Orthorhombic ZrTa2MoB4 from first principles

This crystal was modelled from ZrTa2NbB4 (Pmm2; itself a constructed crystal) by replacing Nb by Mo.

How was it computed?
The geometry is from r2SCAN (our DFT code, 500 eV cutoff) under symmetry constraints. Values from PBEsol (our DFT code) follow a separate relaxation.

Computing times, on virtual CPUs of a shared AMD EPYC server
Method | k-points | One run
r2SCAN (our DFT code) | 11×11×4 | 57 s on 1 CPU
PBEsol (our DFT code) | 11×11×4 | 50 s on 1 CPU
rMGGAC (VASP) | 11×11×4 | not given
TPSS (VASP) | 11×11×4 | not given
HSE06 (our DFT code) | 9×9×3 | 1.9 min on 2 CPUs
HISS+SOC (our DFT code) | 9×9×3 | 5.1 min on 8 CPUs
PBEsol+DMFT (w2dynamics) | 12×10×4 | not given
One run is the wall time to compute the 8-atom cell from scratch, at fixed geometry with those k-points, plus any analysis of its bands, orbitals and charges, which differs between methods. DMFT's k-points and times are for primitive cells, which can have fewer atoms, and one run covers its bands and all the iterations of its loop.

The resistivity is only the part that phonons cause in a perfect, ordered crystal, by the Boltzmann equation with harmonic phonons and no thermal expansion. In tests, half of 74 compounds measured 1.1 to 2 times r2SCAN's value, or 1.2 to 2.1 times PBEsol's, in part from their defects. A quarter measured more, carbides often several times as much, and a few about a third less than was computed. Spin-orbit coupling is left out, and can matter with Ta: in tests with Ta, W, Re, Ir and Pt, leaving it out put the resistivity 4 to 36% low. The mean over directions is the inverse of the mean conductivity, and is near a polycrystal's value.

Where are the atoms?
The crystal is orthorhombic (Pmm2). Its primitive cell in extended XYZ format, in Å:
8
Lattice="3.1532 0 0 0 3.3001 0 0 0 8.8424" pbc="T T T"
B 0 0 6.171
B 0 1.65 1.898
B 1.577 0 5.151
B 1.577 1.65 0.938
Zr 0 0 0.003
Mo 0 1.65 4.423
Ta 1.577 0 2.652
Ta 1.577 1.65 6.892

What does the calculation predict?
Property | Method and value
Formation energy (eV/atom) | r2SCAN gives −0.767, PBEsol gives −0.773
Volume per atom (Å³) | r2SCAN gives 11.50, PBEsol gives 11.32
Resistivity from phonons at 300 K (mean over directions), in μΩ cm | r2SCAN gives 24.8, PBEsol gives 21.3
Bulk modulus (GPa) | PBEsol gives 271

It has no band gap in r2SCAN, and the states at the Fermi level are mainly Ta d and Mo d. It has none in HSE06 or HISS+SOC either. Dynamical mean-field theory (PBEsol+DMFT in w2dynamics; U = 3.2 eV and J = 0.53 eV on Mo d) describes the paramagnet at 600 K. Such results depend on U and J. The paramagnet is a Fermi liquid. It has a mass enhancement of 1.0 and no large unscreened d moment.

What is known of its stability?
At 0 K, r2SCAN finds no imaginary vibration in a supercell of 256 atoms.